Relaxed structures from a DFT study of an adlayer of atomic Si on Ni-terminated δ-Ni2Si(100) (axes b < a < c)

They can include metastable forms and reference structures, such as a clean host or a free molecule. Learned potentials proposed many of the starting structures, and made any amorphous part.

A slab (Ni48Si25), relaxed in rev-vdW-DF2 with the first 32 atoms held:
73
Lattice="10.2355 0 0 -0.551 10.2207 0 0 0 22.5" pbc="T T F"
Ni 0.311 1.679 6
Ni 7.85 4.234 6
Ni 5.154 6.789 6
Ni 2.457 9.344 6
Ni 4.737 0.949 6.646
Ni 2.041 3.504 6.646
Ni 9.58 6.059 6.646
Ni 6.883 8.614 6.646
Si 9.008 0.055 6.872
Si 6.311 2.61 6.872
Si 3.615 5.165 6.872
Si 0.918 7.72 6.872
Si 2.542 1.332 7.232
Si -0.155 3.887 7.232
Si 7.384 6.443 7.232
Si 4.687 8.998 7.232
Ni 8.507 2.226 7.459
Ni 5.81 4.782 7.459
Ni 3.114 7.337 7.459
Ni 0.417 9.892 7.459
Ni 6.777 0.401 8.104
Ni 4.081 2.956 8.104
Ni 1.384 5.511 8.104
Ni 8.923 8.067 8.104
Ni 0.762 2.154 8.508
Ni 8.3 4.709 8.508
Ni 5.604 7.264 8.508
Ni 2.907 9.819 8.508
Ni 9.268 0.329 9.154
Ni 6.571 2.884 9.154
Ni 3.874 5.439 9.154
Ni 1.178 7.994 9.154
Si 5 1.216 9.336
Si 2.296 3.773 9.305
Si 9.832 6.335 9.335
Si 7.143 8.888 9.341
Si 8.735 2.465 9.788
Si 6.042 5.02 9.786
Si 3.339 7.582 9.786
Si 0.642 10.134 9.788
Ni 2.779 1.579 9.919
Ni 0.079 4.138 9.918
Ni 7.615 6.691 9.927
Ni 4.923 9.242 9.928
Ni 7.209 0.838 10.539
Ni 9.338 8.519 10.539
Ni 4.518 3.384 10.556
Ni 1.788 5.969 10.554
Ni 7.882 4.273 11.046
Ni 2.49 9.382 11.046
Ni 0.36 1.734 11.05
Ni 5.176 6.815 11.05
Ni 2.033 3.497 11.533
Ni 4.723 0.926 11.564
Ni 9.557 6.046 11.562
Ni 6.857 8.588 11.569
Si 3.608 5.161 12.007
Si 2.534 1.312 12.245
Ni 8.492 2.196 12.224
Si -0.176 3.881 12.243
Ni 0.384 9.879 12.225
Si 6.258 2.522 12.264
Ni 5.806 4.737 12.266
Si 7.361 6.425 12.254
Ni 3.066 7.333 12.265
Si 0.831 7.664 12.264
Si 4.669 8.976 12.254
Si 8.383 10.2 12.268
Ni 6.741 0.351 12.9
Ni 4.038 2.901 12.937
Ni 1.331 5.466 12.934
Ni 8.873 8.03 12.9
Si 2.65 4.149 14.091

A slab (Ni48Si25), relaxed in rev-vdW-DF2 with the first 32 atoms held:
73
Lattice="10.2355 0 0 -0.551 10.2207 0 0 0 22.5" pbc="T T F"
Ni 0.311 1.679 6
Ni 7.85 4.234 6
Ni 5.154 6.789 6
Ni 2.457 9.344 6
Ni 4.737 0.949 6.646
Ni 2.041 3.504 6.646
Ni 9.58 6.059 6.646
Ni 6.883 8.614 6.646
Si 9.008 0.055 6.872
Si 6.311 2.61 6.872
Si 3.615 5.165 6.872
Si 0.918 7.72 6.872
Si 2.542 1.332 7.232
Si -0.155 3.887 7.232
Si 7.384 6.443 7.232
Si 4.687 8.998 7.232
Ni 8.507 2.226 7.459
Ni 5.81 4.782 7.459
Ni 3.114 7.337 7.459
Ni 0.417 9.892 7.459
Ni 6.777 0.401 8.104
Ni 4.081 2.956 8.104
Ni 1.384 5.511 8.104
Ni 8.923 8.067 8.104
Ni 0.762 2.154 8.508
Ni 8.3 4.709 8.508
Ni 5.604 7.264 8.508
Ni 2.907 9.819 8.508
Ni 9.268 0.329 9.154
Ni 6.571 2.884 9.154
Ni 3.874 5.439 9.154
Ni 1.178 7.994 9.154
Si 2.301 3.779 9.349
Si 7.143 8.889 9.349
Si 4.999 1.224 9.384
Si 9.842 6.337 9.36
Si 8.739 2.467 9.792
Si 6.038 5.027 9.792
Si 3.347 7.569 9.782
Si 0.637 10.137 9.782
Ni 2.776 1.585 9.946
Ni 0.084 4.137 9.929
Ni 7.62 6.694 9.929
Ni 4.928 9.245 9.946
Ni 7.188 0.851 10.537
Ni 4.508 3.39 10.537
Ni 1.828 5.966 10.558
Ni 9.353 8.534 10.558
Ni 2.485 9.374 10.932
Ni 7.881 4.266 11.037
Ni 0.353 1.686 11.056
Ni 5.159 6.831 11.056
Ni 4.692 0.901 11.626
Ni 2.018 3.499 11.583
Ni 9.533 6.01 11.586
Ni 6.88 8.592 11.583
Ni 8.477 2.196 12.218
Ni 5.782 4.75 12.218
Si 2.503 1.36 12.292
Si 6.242 2.537 12.275
Si -0.168 3.854 12.264
Si 3.546 5.12 12.282
Si 7.351 6.428 12.264
Ni 3.068 7.343 12.305
Si 0.8 7.596 12.263
Si 4.717 8.96 12.292
Ni 0.425 9.847 12.305
Si 8.415 10.204 12.282
Ni 6.769 0.373 12.898
Ni 4.053 2.946 12.898
Ni 1.336 5.462 12.922
Ni 8.876 8.016 12.922
Si 2.416 9.301 13.44

A slab (Ni48Si25), relaxed in rev-vdW-DF2 with the first 32 atoms held:
73
Lattice="10.2355 0 0 -0.551 10.2207 0 0 0 22.5" pbc="T T F"
Ni 0.311 1.679 6
Ni 7.85 4.234 6
Ni 5.154 6.789 6
Ni 2.457 9.344 6
Ni 4.737 0.949 6.646
Ni 2.041 3.504 6.646
Ni 9.58 6.059 6.646
Ni 6.883 8.614 6.646
Si 9.008 0.055 6.872
Si 6.311 2.61 6.872
Si 3.615 5.165 6.872
Si 0.918 7.72 6.872
Si 2.542 1.332 7.232
Si -0.155 3.887 7.232
Si 7.384 6.443 7.232
Si 4.687 8.998 7.232
Ni 8.507 2.226 7.459
Ni 5.81 4.782 7.459
Ni 3.114 7.337 7.459
Ni 0.417 9.892 7.459
Ni 6.777 0.401 8.104
Ni 4.081 2.956 8.104
Ni 1.384 5.511 8.104
Ni 8.923 8.067 8.104
Ni 0.762 2.154 8.508
Ni 8.3 4.709 8.508
Ni 5.604 7.264 8.508
Ni 2.907 9.819 8.508
Ni 9.268 0.329 9.154
Ni 6.571 2.884 9.154
Ni 3.874 5.439 9.154
Ni 1.178 7.994 9.154
Si 4.974 1.198 9.289
Si 2.284 3.784 9.364
Si 9.842 6.336 9.374
Si 7.15 8.872 9.364
Si 8.759 2.489 9.736
Si 6.058 5.048 9.736
Si 3.358 7.564 9.808
Si 0.63 10.15 9.808
Ni 2.763 1.587 9.939
Ni 4.93 9.232 9.938
Ni 0.087 4.142 9.965
Ni 7.625 6.699 9.966
Ni 1.795 5.962 10.542
Ni 9.352 8.499 10.542
Ni 7.322 0.786 10.555
Ni 4.436 3.52 10.555
Ni 7.902 4.291 11.008
Ni 2.457 9.347 11.049
Ni 0.207 1.748 11.128
Ni 5.225 6.691 11.128
Ni 4.673 0.881 11.514
Si 6.278 2.575 11.513
Ni 2.05 3.462 11.621
Ni 9.572 6.052 11.614
Ni 6.839 8.622 11.621
Ni 3.106 7.277 12.22
Ni 0.354 9.884 12.22
Si 8.889 0.07 12.317
Si 2.516 1.307 12.274
Si -0.172 3.875 12.307
Si 3.634 5.051 12.317
Si 7.369 6.426 12.307
Si 0.866 7.669 12.302
Si 4.661 8.972 12.274
Ni 8.337 2.323 12.517
Ni 5.913 4.619 12.516
Ni 6.636 0.523 12.936
Ni 4.21 2.822 12.934
Ni 1.389 5.471 12.898
Ni 8.879 8.071 12.898
Si 6.343 2.646 13.896

A slab (Ni48Si28), relaxed in rev-vdW-DF2 with the first 32 atoms held:
76
Lattice="10.2355 0 0 -0.551 10.2207 0 0 0 22.5" pbc="T T F"
Ni 0.311 1.679 6
Ni 7.85 4.234 6
Ni 5.154 6.789 6
Ni 2.457 9.344 6
Ni 4.737 0.949 6.646
Ni 2.041 3.504 6.646
Ni 9.58 6.059 6.646
Ni 6.883 8.614 6.646
Si 9.008 0.055 6.872
Si 6.311 2.61 6.872
Si 3.615 5.165 6.872
Si 0.918 7.72 6.872
Si 2.542 1.332 7.232
Si -0.155 3.887 7.232
Si 7.384 6.443 7.232
Si 4.687 8.998 7.232
Ni 8.507 2.226 7.459
Ni 5.81 4.782 7.459
Ni 3.114 7.337 7.459
Ni 0.417 9.892 7.459
Ni 6.777 0.401 8.104
Ni 4.081 2.956 8.104
Ni 1.384 5.511 8.104
Ni 8.923 8.067 8.104
Ni 0.762 2.154 8.508
Ni 8.3 4.709 8.508
Ni 5.604 7.264 8.508
Ni 2.907 9.819 8.508
Ni 9.268 0.329 9.154
Ni 6.571 2.884 9.154
Ni 3.874 5.439 9.154
Ni 1.178 7.994 9.154
Si 4.998 1.224 9.293
Si 2.306 3.784 9.348
Si 9.84 6.334 9.294
Si 7.149 8.895 9.347
Si 8.746 2.462 9.779
Si 6.032 5.033 9.779
Si 3.353 7.572 9.779
Si 0.639 10.143 9.779
Ni 2.776 1.594 9.913
Ni 0.094 4.135 9.913
Ni 7.618 6.704 9.913
Ni 4.936 9.245 9.912
Ni 7.224 0.864 10.596
Ni 4.519 3.427 10.596
Ni 1.83 5.974 10.596
Ni 9.36 8.537 10.596
Ni 7.86 4.244 10.962
Ni 2.468 9.356 10.962
Ni 0.285 1.651 11.097
Ni 5.127 6.761 11.098
Ni 4.68 0.888 11.498
Ni 9.519 5.996 11.5
Ni 2.04 3.502 11.578
Ni 6.881 8.613 11.578
Si 2.463 1.357 12.235
Si 6.201 2.493 12.233
Si -0.124 3.809 12.236
Si 7.304 6.469 12.236
Si 0.807 7.604 12.228
Si 4.716 8.92 12.235
Si 3.559 5.106 12.284
Si 8.4 10.215 12.285
Ni 8.446 2.229 12.38
Ni 5.817 4.72 12.381
Ni 3.052 7.34 12.38
Ni 0.423 9.831 12.379
Ni 6.678 0.352 12.977
Ni 4.037 2.855 12.977
Ni 1.286 5.463 12.977
Ni 8.879 7.966 12.976
Si 7.82 4.201 13.435
Si 2.423 9.309 13.436
Si 4.634 0.84 13.97
Si 9.479 5.953 13.97

A slab (Ni48Si28), relaxed in rev-vdW-DF2 with the first 32 atoms held:
76
Lattice="10.2355 0 0 -0.551 10.2207 0 0 0 22.5" pbc="T T F"
Ni 0.311 1.679 6
Ni 7.85 4.234 6
Ni 5.154 6.789 6
Ni 2.457 9.344 6
Ni 4.737 0.949 6.646
Ni 2.041 3.504 6.646
Ni 9.58 6.059 6.646
Ni 6.883 8.614 6.646
Si 9.008 0.055 6.872
Si 6.311 2.61 6.872
Si 3.615 5.165 6.872
Si 0.918 7.72 6.872
Si 2.542 1.332 7.232
Si -0.155 3.887 7.232
Si 7.384 6.443 7.232
Si 4.687 8.998 7.232
Ni 8.507 2.226 7.459
Ni 5.81 4.782 7.459
Ni 3.114 7.337 7.459
Ni 0.417 9.892 7.459
Ni 6.777 0.401 8.104
Ni 4.081 2.956 8.104
Ni 1.384 5.511 8.104
Ni 8.923 8.067 8.104
Ni 0.762 2.154 8.508
Ni 8.3 4.709 8.508
Ni 5.604 7.264 8.508
Ni 2.907 9.819 8.508
Ni 9.268 0.329 9.154
Ni 6.571 2.884 9.154
Ni 3.874 5.439 9.154
Ni 1.178 7.994 9.154
Si 4.976 1.201 9.293
Si 9.814 6.306 9.269
Si 2.298 3.763 9.361
Si 7.128 8.885 9.361
Si 8.78 2.481 9.745
Si 6.05 5.068 9.745
Si 3.38 7.584 9.753
Si 0.65 10.171 9.753
Ni 2.775 1.595 9.967
Ni 0.105 4.131 9.961
Ni 7.613 6.715 9.961
Ni 4.937 9.244 9.967
Ni 7.332 0.809 10.575
Ni 4.458 3.532 10.575
Ni 1.934 5.881 10.595
Ni 9.263 8.636 10.595
Ni 7.857 4.241 11.017
Ni 2.476 9.365 11.007
Ni 0.245 1.602 11.17
Ni 5.08 6.719 11.17
Ni 4.678 0.886 11.523
Ni 9.537 6.014 11.501
Si 0.891 7.691 11.522
Si 6.262 2.558 11.591
Ni 2.07 3.471 11.654
Ni 6.849 8.642 11.654
Si 8.957 0.012 12.316
Si 2.504 1.286 12.304
Si -0.093 3.817 12.281
Si 3.575 5.112 12.316
Si 7.311 6.501 12.281
Si 4.644 8.958 12.304
Ni 8.414 2.283 12.537
Ni 5.872 4.692 12.537
Ni 2.965 7.372 12.49
Ni 0.46 9.745 12.49
Ni 6.65 0.507 12.937
Ni 4.193 2.835 12.937
Ni 1.286 5.575 13.005
Ni 8.991 7.973 13.005
Si 7.878 4.263 13.595
Si 1.048 7.858 13.943
Si 6.227 2.521 14.033
Si 9.497 5.972 13.992

A slab (Ni48Si28), relaxed in rev-vdW-DF2 with the first 32 atoms held:
76
Lattice="10.2355 0 0 -0.551 10.2207 0 0 0 22.5" pbc="T T F"
Ni 0.311 1.679 6
Ni 7.85 4.234 6
Ni 5.154 6.789 6
Ni 2.457 9.344 6
Ni 4.737 0.949 6.646
Ni 2.041 3.504 6.646
Ni 9.58 6.059 6.646
Ni 6.883 8.614 6.646
Si 9.008 0.055 6.872
Si 6.311 2.61 6.872
Si 3.615 5.165 6.872
Si 0.918 7.72 6.872
Si 2.542 1.332 7.232
Si -0.155 3.887 7.232
Si 7.384 6.443 7.232
Si 4.687 8.998 7.232
Ni 8.507 2.226 7.459
Ni 5.81 4.782 7.459
Ni 3.114 7.337 7.459
Ni 0.417 9.892 7.459
Ni 6.777 0.401 8.104
Ni 4.081 2.956 8.104
Ni 1.384 5.511 8.104
Ni 8.923 8.067 8.104
Ni 0.762 2.154 8.508
Ni 8.3 4.709 8.508
Ni 5.604 7.264 8.508
Ni 2.907 9.819 8.508
Ni 9.268 0.329 9.154
Ni 6.571 2.884 9.154
Ni 3.874 5.439 9.154
Ni 1.178 7.994 9.154
Si 2.281 3.758 9.293
Si 7.142 8.888 9.315
Si 5 1.217 9.368
Si 9.833 6.336 9.368
Si 6.077 5.047 9.725
Si 3.364 7.617 9.725
Si 8.718 2.494 9.793
Si 0.672 10.117 9.793
Ni 2.791 1.578 9.944
Ni 0.077 4.149 9.944
Ni 7.638 6.695 9.955
Ni 4.926 9.265 9.955
Ni 7.192 0.878 10.585
Ni 4.641 3.369 10.57
Ni 1.766 6.093 10.57
Ni 9.377 8.506 10.585
Ni 0.306 1.673 10.954
Ni 5.165 6.801 11.004
Ni 7.762 4.245 11.133
Ni 2.473 9.257 11.133
Ni 1.964 3.423 11.521
Ni 6.842 8.571 11.535
Ni 4.71 0.999 11.64
Si 3.561 5.108 11.578
Ni 9.631 6.034 11.64
Si 8.378 10.192 12.133
Si 2.548 1.304 12.282
Ni 8.496 2.2 12.346
Si 6.235 2.611 12.315
Si -0.183 3.892 12.282
Si 7.454 6.383 12.281
Si 0.924 7.644 12.315
Si 4.624 9.065 12.281
Ni 0.392 9.88 12.346
Ni 5.7 4.881 12.569
Ni 3.219 7.232 12.569
Ni 3.955 3.106 12.94
Ni 1.54 5.393 12.94
Ni 6.763 0.354 12.97
Ni 8.877 8.05 12.97
Si 0.214 1.576 13.504
Si 5.278 6.92 13.614
Si 3.614 5.164 14.016
Si 6.916 8.649 14.029

A slab (Ni48Si28), relaxed in rev-vdW-DF2 with the first 32 atoms held:
76
Lattice="10.2355 0 0 -0.551 10.2207 0 0 0 22.5" pbc="T T F"
Ni 0.311 1.679 6
Ni 7.85 4.234 6
Ni 5.154 6.789 6
Ni 2.457 9.344 6
Ni 4.737 0.949 6.646
Ni 2.041 3.504 6.646
Ni 9.58 6.059 6.646
Ni 6.883 8.614 6.646
Si 9.008 0.055 6.872
Si 6.311 2.61 6.872
Si 3.615 5.165 6.872
Si 0.918 7.72 6.872
Si 2.542 1.332 7.232
Si -0.155 3.887 7.232
Si 7.384 6.443 7.232
Si 4.687 8.998 7.232
Ni 8.507 2.226 7.459
Ni 5.81 4.782 7.459
Ni 3.114 7.337 7.459
Ni 0.417 9.892 7.459
Ni 6.777 0.401 8.104
Ni 4.081 2.956 8.104
Ni 1.384 5.511 8.104
Ni 8.923 8.067 8.104
Ni 0.762 2.154 8.508
Ni 8.3 4.709 8.508
Ni 5.604 7.264 8.508
Ni 2.907 9.819 8.508
Ni 9.268 0.329 9.154
Ni 6.571 2.884 9.154
Ni 3.874 5.439 9.154
Ni 1.178 7.994 9.154
Si 4.973 1.202 9.261
Si 9.845 6.33 9.319
Si 7.144 8.882 9.329
Si 2.292 3.779 9.362
Si 8.768 2.492 9.719
Si 6.06 5.058 9.717
Si 3.354 7.564 9.803
Si 0.645 10.142 9.798
Ni 2.773 1.588 9.936
Ni 7.629 6.709 9.925
Ni 4.929 9.238 9.917
Ni 0.093 4.136 9.959
Ni 7.294 0.83 10.575
Ni 4.463 3.536 10.562
Ni 1.814 5.945 10.571
Ni 9.356 8.505 10.601
Ni 7.862 4.252 10.996
Ni 0.257 1.726 11.109
Ni 5.202 6.704 11.118
Ni 2.472 9.344 11.059
Ni 4.698 0.891 11.482
Ni 9.561 6.029 11.546
Si 6.261 2.58 11.594
Ni 2.106 3.461 11.626
Ni 6.834 8.654 11.588
Si 8.999 0.096 12.038
Si 7.326 6.475 12.223
Si 0.89 7.654 12.215
Si 4.645 8.978 12.242
Si 2.545 1.3 12.272
Si -0.077 3.825 12.275
Si 3.628 5.065 12.316
Ni 3.114 7.28 12.274
Ni 0.406 9.86 12.286
Ni 8.399 2.31 12.552
Ni 5.916 4.686 12.574
Ni 4.24 2.823 12.937
Ni 6.63 0.497 13.014
Ni 1.373 5.47 12.96
Ni 8.855 7.974 13.018
Si 7.975 4.345 13.619
Si 6.292 2.606 14.039
Si 9.674 6.06 14.034
Si 7.374 9.239 14.045

A slab (Ni48Si32), relaxed in rev-vdW-DF2 with the first 32 atoms held:
80
Lattice="10.2355 0 0 -0.551 10.2207 0 0 0 22.5" pbc="T T F"
Ni 0.311 1.679 6
Ni 7.85 4.234 6
Ni 5.154 6.789 6
Ni 2.457 9.344 6
Ni 4.737 0.949 6.646
Ni 2.041 3.504 6.646
Ni 9.58 6.059 6.646
Ni 6.883 8.614 6.646
Si 9.008 0.055 6.872
Si 6.311 2.61 6.872
Si 3.615 5.165 6.872
Si 0.918 7.72 6.872
Si 2.542 1.332 7.232
Si -0.155 3.887 7.232
Si 7.384 6.443 7.232
Si 4.687 8.998 7.232
Ni 8.507 2.226 7.459
Ni 5.81 4.782 7.459
Ni 3.114 7.337 7.459
Ni 0.417 9.892 7.459
Ni 6.777 0.401 8.104
Ni 4.081 2.956 8.104
Ni 1.384 5.511 8.104
Ni 8.923 8.067 8.104
Ni 0.762 2.154 8.508
Ni 8.3 4.709 8.508
Ni 5.604 7.264 8.508
Ni 2.907 9.819 8.508
Ni 9.268 0.329 9.154
Ni 6.571 2.884 9.154
Ni 3.874 5.439 9.154
Ni 1.178 7.994 9.154
Si 5.012 1.239 9.315
Si 2.316 3.794 9.316
Si 9.854 6.349 9.315
Si 7.158 8.904 9.316
Si 8.753 2.487 9.73
Si 6.057 5.042 9.73
Si 3.36 7.597 9.73
Si 0.663 10.152 9.73
Ni 2.799 1.603 9.895
Ni 0.102 4.159 9.895
Ni 7.641 6.714 9.895
Ni 4.944 9.269 9.895
Ni 7.27 0.921 10.694
Ni 4.573 3.476 10.694
Ni 1.877 6.031 10.694
Ni 9.415 8.587 10.693
Ni 0.222 1.585 11.06
Ni 7.761 4.14 11.06
Ni 5.064 6.695 11.06
Ni 2.369 9.251 11.06
Ni 4.679 0.888 11.525
Ni 1.981 3.441 11.526
Ni 9.521 5.998 11.524
Ni 6.824 8.552 11.525
Si 2.488 1.275 12.149
Si 10.026 3.831 12.149
Si 7.33 6.385 12.149
Si 4.633 8.941 12.149
Si 6.206 2.499 12.234
Si 3.509 5.053 12.234
Si 0.813 7.609 12.233
Si 8.351 10.164 12.234
Ni 8.488 2.206 12.635
Ni 5.791 4.761 12.634
Ni 3.094 7.317 12.635
Ni 0.398 9.872 12.634
Ni 6.633 0.249 13.081
Ni 3.936 2.804 13.081
Ni 1.239 5.36 13.08
Ni 8.778 7.914 13.08
Si 0.276 1.641 13.56
Si 7.813 4.196 13.561
Si 5.118 6.751 13.561
Si 2.42 9.306 13.561
Si 4.635 0.839 14.033
Si 1.938 3.397 14.033
Si 9.476 5.95 14.033
Si 6.78 8.506 14.033

A slab (Ni48Si32), relaxed in rev-vdW-DF2 with the first 32 atoms held:
80
Lattice="10.2355 0 0 -0.551 10.2207 0 0 0 22.5" pbc="T T F"
Ni 0.311 1.679 6
Ni 7.85 4.234 6
Ni 5.154 6.789 6
Ni 2.457 9.344 6
Ni 4.737 0.949 6.646
Ni 2.041 3.504 6.646
Ni 9.58 6.059 6.646
Ni 6.883 8.614 6.646
Si 9.008 0.055 6.872
Si 6.311 2.61 6.872
Si 3.615 5.165 6.872
Si 0.918 7.72 6.872
Si 2.542 1.332 7.232
Si -0.155 3.887 7.232
Si 7.384 6.443 7.232
Si 4.687 8.998 7.232
Ni 8.507 2.226 7.459
Ni 5.81 4.782 7.459
Ni 3.114 7.337 7.459
Ni 0.417 9.892 7.459
Ni 6.777 0.401 8.104
Ni 4.081 2.956 8.104
Ni 1.384 5.511 8.104
Ni 8.923 8.067 8.104
Ni 0.762 2.154 8.508
Ni 8.3 4.709 8.508
Ni 5.604 7.264 8.508
Ni 2.907 9.819 8.508
Ni 9.268 0.329 9.154
Ni 6.571 2.884 9.154
Ni 3.874 5.439 9.154
Ni 1.178 7.994 9.154
Si 4.995 1.233 9.343
Si 2.287 3.763 9.279
Si 9.849 6.332 9.343
Si 7.131 8.876 9.265
Si 8.757 2.498 9.729
Si 6.077 5.053 9.715
Si 3.371 7.617 9.715
Si 0.675 10.156 9.729
Ni 2.791 1.597 9.947
Ni 0.097 4.151 9.947
Ni 7.643 6.716 9.922
Ni 4.947 9.271 9.922
Ni 7.125 1.012 10.673
Ni 4.658 3.394 10.654
Ni 1.79 6.112 10.654
Ni 9.514 8.447 10.674
Ni 0.32 1.688 11.057
Ni 7.737 4.109 11.075
Ni 5.119 6.753 11.085
Ni 2.338 9.224 11.075
Ni 2.032 3.495 11.518
Ni 6.87 8.6 11.517
Si 9.003 0.049 11.566
Ni 4.618 0.882 11.594
Ni 9.52 5.936 11.595
Si 3.586 5.135 11.723
Si 7.357 6.422 12.19
Si 4.668 8.969 12.19
Si 2.425 1.36 12.268
Si 6.214 2.515 12.312
Si -0.12 3.772 12.268
Si 0.829 7.618 12.312
Ni 8.526 2.11 12.675
Ni 5.828 4.807 12.718
Ni 3.138 7.356 12.718
Ni 0.3 9.905 12.675
Ni 6.698 0.285 13.119
Ni 3.976 2.984 13.063
Ni 1.418 5.408 13.063
Ni 8.811 7.981 13.119
Si 7.942 4.204 13.544
Si 2.422 9.434 13.544
Si 5.117 6.75 13.718
Si 9.117 0.169 14.007
Si 4.651 0.979 14.027
Si 9.614 5.974 14.027
Si 6.769 8.493 14.013
Si 3.439 4.979 14.173

A slab (Ni48Si32), relaxed in rev-vdW-DF2 with the first 32 atoms held:
80
Lattice="10.2355 0 0 -0.551 10.2207 0 0 0 22.5" pbc="T T F"
Ni 0.311 1.679 6
Ni 7.85 4.234 6
Ni 5.154 6.789 6
Ni 2.457 9.344 6
Ni 4.737 0.949 6.646
Ni 2.041 3.504 6.646
Ni 9.58 6.059 6.646
Ni 6.883 8.614 6.646
Si 9.008 0.055 6.872
Si 6.311 2.61 6.872
Si 3.615 5.165 6.872
Si 0.918 7.72 6.872
Si 2.542 1.332 7.232
Si -0.155 3.887 7.232
Si 7.384 6.443 7.232
Si 4.687 8.998 7.232
Ni 8.507 2.226 7.459
Ni 5.81 4.782 7.459
Ni 3.114 7.337 7.459
Ni 0.417 9.892 7.459
Ni 6.777 0.401 8.104
Ni 4.081 2.956 8.104
Ni 1.384 5.511 8.104
Ni 8.923 8.067 8.104
Ni 0.762 2.154 8.508
Ni 8.3 4.709 8.508
Ni 5.604 7.264 8.508
Ni 2.907 9.819 8.508
Ni 9.268 0.329 9.154
Ni 6.571 2.884 9.154
Ni 3.874 5.439 9.154
Ni 1.178 7.994 9.154
Si 4.982 1.21 9.266
Si 2.303 3.795 9.323
Si 9.844 6.336 9.331
Si 7.132 8.864 9.276
Si 8.782 2.504 9.687
Si 0.671 10.187 9.699
Si 6.067 5.053 9.753
Si 3.35 7.582 9.801
Ni 2.796 1.617 9.915
Ni 0.109 4.157 9.938
Ni 7.635 6.711 9.948
Ni 4.923 9.236 9.909
Ni 7.224 0.849 10.518
Ni 4.494 3.504 10.633
Ni 1.84 5.996 10.647
Ni 9.477 8.543 10.633
Ni 7.884 4.169 11.044
Ni 2.342 9.352 11.035
Ni 0.256 1.675 11.081
Ni 5.146 6.716 11.14
Ni 4.711 0.863 11.504
Ni 6.854 8.63 11.528
Ni 2.067 3.495 11.576
Ni 9.515 6.064 11.571
Si 6.31 2.542 11.698
Si 8.972 0.059 11.756
Si 2.542 1.324 12.192
Si -0.139 3.898 12.215
Si 0.813 7.666 12.216
Si 4.724 8.932 12.229
Si 3.602 5.129 12.252
Si 7.302 6.502 12.258
Ni 3.072 7.346 12.413
Ni 5.871 4.668 12.524
Ni 0.414 9.966 12.698
Ni 8.539 2.321 12.802
Ni 6.818 0.454 13.057
Ni 4.086 2.822 13.117
Ni 1.288 5.437 13.081
Ni 8.823 8.134 13.056
Si 2.429 9.214 13.546
Si 0.36 1.736 13.719
Si 7.907 4.418 13.653
Si 4.681 0.698 13.932
Si 2.055 3.495 14.056
Si 9.55 6.178 14.055
Si 6.264 2.687 14.162
Si 8.373 10.146 14.18

A slab (Ni48Si32), relaxed in rev-vdW-DF2 with the first 32 atoms held:
80
Lattice="10.2355 0 0 -0.551 10.2207 0 0 0 22.5" pbc="T T F"
Ni 0.311 1.679 6
Ni 7.85 4.234 6
Ni 5.154 6.789 6
Ni 2.457 9.344 6
Ni 4.737 0.949 6.646
Ni 2.041 3.504 6.646
Ni 9.58 6.059 6.646
Ni 6.883 8.614 6.646
Si 9.008 0.055 6.872
Si 6.311 2.61 6.872
Si 3.615 5.165 6.872
Si 0.918 7.72 6.872
Si 2.542 1.332 7.232
Si -0.155 3.887 7.232
Si 7.384 6.443 7.232
Si 4.687 8.998 7.232
Ni 8.507 2.226 7.459
Ni 5.81 4.782 7.459
Ni 3.114 7.337 7.459
Ni 0.417 9.892 7.459
Ni 6.777 0.401 8.104
Ni 4.081 2.956 8.104
Ni 1.384 5.511 8.104
Ni 8.923 8.067 8.104
Ni 0.762 2.154 8.508
Ni 8.3 4.709 8.508
Ni 5.604 7.264 8.508
Ni 2.907 9.819 8.508
Ni 9.268 0.329 9.154
Ni 6.571 2.884 9.154
Ni 3.874 5.439 9.154
Ni 1.178 7.994 9.154
Si 4.995 1.233 9.342
Si 2.287 3.764 9.28
Si 9.849 6.332 9.342
Si 7.131 8.876 9.265
Si 8.757 2.498 9.728
Si 6.077 5.054 9.715
Si 3.371 7.617 9.715
Si 0.675 10.156 9.728
Ni 2.791 1.597 9.947
Ni 0.096 4.15 9.947
Ni 7.642 6.716 9.921
Ni 4.947 9.27 9.921
Ni 7.124 1.012 10.673
Ni 4.659 3.395 10.654
Ni 1.791 6.112 10.654
Ni 9.514 8.446 10.673
Ni 0.317 1.685 11.056
Ni 7.734 4.106 11.076
Ni 5.117 6.75 11.087
Ni 2.336 9.221 11.076
Ni 2.029 3.491 11.519
Ni 6.868 8.598 11.516
Si 9 0.047 11.566
Ni 4.617 0.88 11.593
Ni 9.517 5.936 11.593
Si 3.583 5.131 11.726
Si 7.354 6.417 12.188
Si 4.663 8.967 12.188
Si 2.423 1.356 12.268
Si 6.213 2.512 12.312
Si -0.125 3.77 12.268
Si 0.826 7.616 12.312
Ni 8.524 2.106 12.678
Ni 5.827 4.802 12.721
Ni 3.134 7.354 12.721
Ni 0.295 9.903 12.678
Ni 6.693 0.282 13.117
Ni 3.973 2.982 13.062
Ni 1.415 5.405 13.062
Ni 8.808 7.976 13.117
Si 7.94 4.199 13.547
Si 2.417 9.432 13.547
Si 5.113 6.747 13.717
Si 9.108 0.161 14.008
Si 4.647 0.976 14.026
Si 9.611 5.971 14.026
Si 6.763 8.488 14.007
Si 3.432 4.972 14.175
